Relaxed structures: Fm-3m ZrB12(100) on P2/c YTaO4(001)

1 cell of ZrB12(100) on 1 of YTaO4(001), with [01-1] along [100]; the film is strained by +4.0% and −2.2% in the plane and −0.2% along its normal. The learned potential PET-MAD placed the film on the substrate, for up to three pairs of terminations. DFT then relaxed up to 6 Å on each side of the interface, with the rest of the substrate held and the rest of the film rigid, and the same atoms of each slab alone.

The interface (36 B, 28 O, 7 Ta, 7 Y and 3 Zr atoms), relaxed in r2SCAN+rVV10:
81
Lattice="5.1082 0 0 0 5.4317 0 0 0 43.2" pbc="T T F"
O 0.202 2.719 6.992
O 3.307 0.319 7.163
Ta 4.409 1.507 8.04
Y 1.83 4.14 8.082
O 0.621 0.375 8.791
O 3.093 2.471 9.131
O 0.446 2.992 9.602
O 3.041 5.033 9.856
Y 1.645 1.291 10.682
Ta 4.214 3.819 10.693
O 0.248 5.043 11.5
O 2.868 3.033 11.907
O 0.135 2.419 12.118
O 2.726 0.444 12.535
Ta 3.907 1.658 13.327
Y 1.353 4.16 13.327
O 5.089 0.444 14.12
O 2.576 2.378 14.602
O 4.938 3.053 14.681
O 2.425 4.988 15.164
Y 1.053 1.271 15.956
Ta 3.607 3.774 15.956
O 4.788 4.988 16.749
O 2.275 3.053 17.231
O 4.637 2.378 17.311
O 2.124 0.444 17.793
Ta 3.306 1.658 18.586
Y 0.752 4.16 18.586
O 4.488 0.444 19.378
O 1.979 2.394 19.813
O 4.358 3.065 19.999
O 1.813 4.974 20.436
Y 0.485 1.268 21.211
Ta 3.022 3.793 21.239
O 3.987 5.175 22.119
O 1.77 2.894 22.388
O 4.243 2.46 22.685
O 1.411 0.346 23.13
Ta 2.959 1.304 23.635
Y 0.387 3.974 23.963
O 3.853 0.078 24.699
O 2.377 2.553 24.937
B 2.921 2.688 26.356
B 4.649 2.958 26.474
B 0.837 4.287 26.583
B 0.993 0.524 26.816
Zr 3.622 5.259 26.88
B 2.059 1.621 27.562
B 0.163 1.718 27.682
B 1.971 3.505 27.693
B 0.2 3.488 27.953
B 2.74 0.819 28.944
B 4.485 0.838 28.976
B 2.716 4.395 28.998
B 4.479 4.43 29.094
B 3.565 1.747 30.25
B 1.875 5.396 30.243
B 3.549 3.509 30.292
B 0.227 5.418 30.278
Zr 1.04 2.692 30.358
B 2.711 0.856 31.535
B 4.458 0.856 31.536
B 2.715 4.461 31.539
B 4.46 4.46 31.538
B 1.918 1.736 32.747
B 0.171 1.757 32.735
B 0.149 3.578 32.745
B 1.896 3.559 32.738
Zr 3.586 5.375 33.756
B 1.056 0.825 34.008
B 2.759 2.625 34.008
B 4.418 2.692 34.01
B 1.002 4.489 34.011
B 0.015 1.598 35.216
B 2.048 3.716 35.212
B 1.69 2.005 35.427
B 0.374 3.312 35.429
B 4.203 0.507 36.183
B 2.619 0.974 36.248
B 2.97 4.808 36.183
B 4.547 4.34 36.251

The strained slab of Fm-3m ZrB12(100) alone (36 B and 3 Zr atoms), relaxed in r2SCAN+rVV10:
39
Lattice="5.1082 0 0 0 5.4317 0 0 0 23.04" pbc="T T F"
B 4.71 2.306 6.621
B 0.92 1.029 6.672
B 3.07 2.517 6.853
B 1.062 4.754 6.909
Zr 3.704 0.038 7.044
B 2.096 3.66 7.748
B 0.222 3.574 7.81
B 2.015 1.728 7.918
B 0.304 1.798 8.11
B 2.799 4.436 9.114
B 4.553 4.431 9.113
B 2.802 0.835 9.167
B 4.564 0.845 9.231
B 3.633 1.757 10.444
B 3.651 3.521 10.401
B 0.294 5.275 10.428
B 1.948 5.295 10.409
Zr 1.099 2.61 10.564
B 2.787 0.808 11.696
B 4.535 0.809 11.697
B 2.791 4.413 11.7
B 4.536 4.412 11.699
B 0.247 1.71 12.896
B 1.994 1.688 12.908
B 0.225 3.53 12.906
B 1.972 3.512 12.899
Zr 3.662 5.327 13.916
B 1.133 0.778 14.169
B 2.835 2.578 14.169
B 4.494 2.645 14.171
B 1.079 4.442 14.172
B 0.091 1.55 15.377
B 2.124 3.668 15.373
B 1.767 1.958 15.588
B 0.45 3.265 15.59
B 4.279 0.46 16.344
B 3.046 4.76 16.344
B 2.696 0.927 16.409
B 4.624 4.292 16.412

The interface (36 B, 28 O, 7 Ta, 7 Y and 3 Zr atoms), relaxed in r2SCAN+rVV10:
81
Lattice="5.1082 0 0 0 5.4317 0 0 0 43.2" pbc="T T F"
O 0.202 2.719 7.212
O 3.307 0.319 7.383
Ta 4.409 1.507 8.259
Y 1.83 4.14 8.302
O 0.621 0.375 9.011
O 3.093 2.471 9.351
O 0.446 2.992 9.822
O 3.041 5.033 10.076
Y 1.645 1.291 10.902
Ta 4.214 3.819 10.913
O 0.248 5.043 11.72
O 2.868 3.033 12.127
O 0.135 2.419 12.338
O 2.726 0.444 12.755
Ta 3.907 1.658 13.547
Y 1.353 4.16 13.547
O 5.089 0.444 14.34
O 2.576 2.378 14.822
O 4.938 3.053 14.901
O 2.425 4.988 15.384
Y 1.053 1.271 16.176
Ta 3.607 3.774 16.176
O 4.788 4.988 16.969
O 4.637 2.378 17.53
O 2.275 3.053 17.451
O 2.124 0.444 18.013
Ta 3.306 1.658 18.805
Y 0.752 4.16 18.805
O 4.488 0.444 19.598
O 1.971 2.369 20.075
O 4.33 3.053 20.16
O 1.813 4.976 20.656
Ta 3.007 3.763 21.432
Y 0.449 1.247 21.454
O 4.182 4.993 22.203
O 1.659 2.974 22.682
O 4.071 2.452 22.802
O 1.55 0.32 23.329
Ta 2.676 1.649 24.003
Y 0.083 4.101 24.072
O 4.168 0.541 24.619
O 1.184 2.331 25.243
B 3.825 1.155 25.895
B 3.478 2.972 26.086
B 1.906 3.413 26.057
B 2.08 1.573 26.262
B 0.917 4.369 27.062
B 4.587 0.339 27.181
B 4.358 3.984 27.192
B 1.214 0.647 27.402
B 0.162 1.48 28.511
B 0.215 3.241 28.47
B 1.932 4.931 28.5
B 3.59 4.964 28.477
Zr 2.74 2.375 28.737
B 1.069 0.515 29.718
B 4.406 0.528 29.713
B 1.075 4.111 29.758
B 4.461 4.152 29.795
B 1.878 1.393 30.931
B 3.624 1.397 30.931
B 1.875 3.215 30.933
B 3.621 3.222 30.933
B 2.745 0.494 32.201
B 4.492 2.248 32.17
B 1.031 2.279 32.188
B 2.719 4.184 32.162
Zr 0.199 5.121 32.249
B 3.648 3.253 33.334
B 1.883 3.26 33.413
B 1.886 1.427 33.487
B 3.644 1.409 33.478
B 4.479 4.165 34.493
B 1.101 4.12 34.693
B 4.404 0.538 34.784
B 1.174 0.629 34.845
Zr 2.756 2.438 35.535
B 0.131 1.773 35.664
B 2.168 4.942 35.752
B 5.087 3.437 35.938
B 3.792 4.692 35.989

The strained slab of Fm-3m ZrB12(100) alone (36 B and 3 Zr atoms), relaxed in r2SCAN+rVV10:
39
Lattice="5.1082 0 0 0 5.4317 0 0 0 23.04" pbc="T T F"
B 3.74 1.257 6.671
B 2.155 1.692 6.678
B 3.389 2.832 6.651
B 1.816 3.275 6.675
B 4.659 0.203 7.476
B 0.88 4.316 7.479
B 1.233 0.601 7.659
B 4.308 3.922 7.652
B 0.2 1.371 8.877
B 0.216 3.145 8.877
B 1.942 4.958 8.884
B 3.599 4.984 8.885
Zr 2.752 2.221 9.172
B 4.421 0.472 10.127
B 1.115 4.03 10.122
B 1.064 0.431 10.173
B 4.478 4.088 10.189
B 1.896 1.339 11.346
B 3.642 1.344 11.346
B 1.892 3.162 11.348
B 3.639 3.169 11.348
B 2.763 0.441 12.617
B 1.049 2.225 12.604
B 4.51 2.195 12.585
B 2.737 4.13 12.577
Zr 0.217 5.068 12.664
B 3.666 3.199 13.749
B 1.901 3.207 13.828
B 1.904 1.374 13.902
B 3.662 1.355 13.893
B 4.497 4.112 14.909
B 1.118 4.067 15.109
B 4.421 0.484 15.2
B 1.192 0.576 15.26
Zr 2.773 2.385 15.951
B 0.148 1.72 16.08
B 2.185 4.888 16.167
B 5.104 3.384 16.354
B 3.81 4.639 16.404
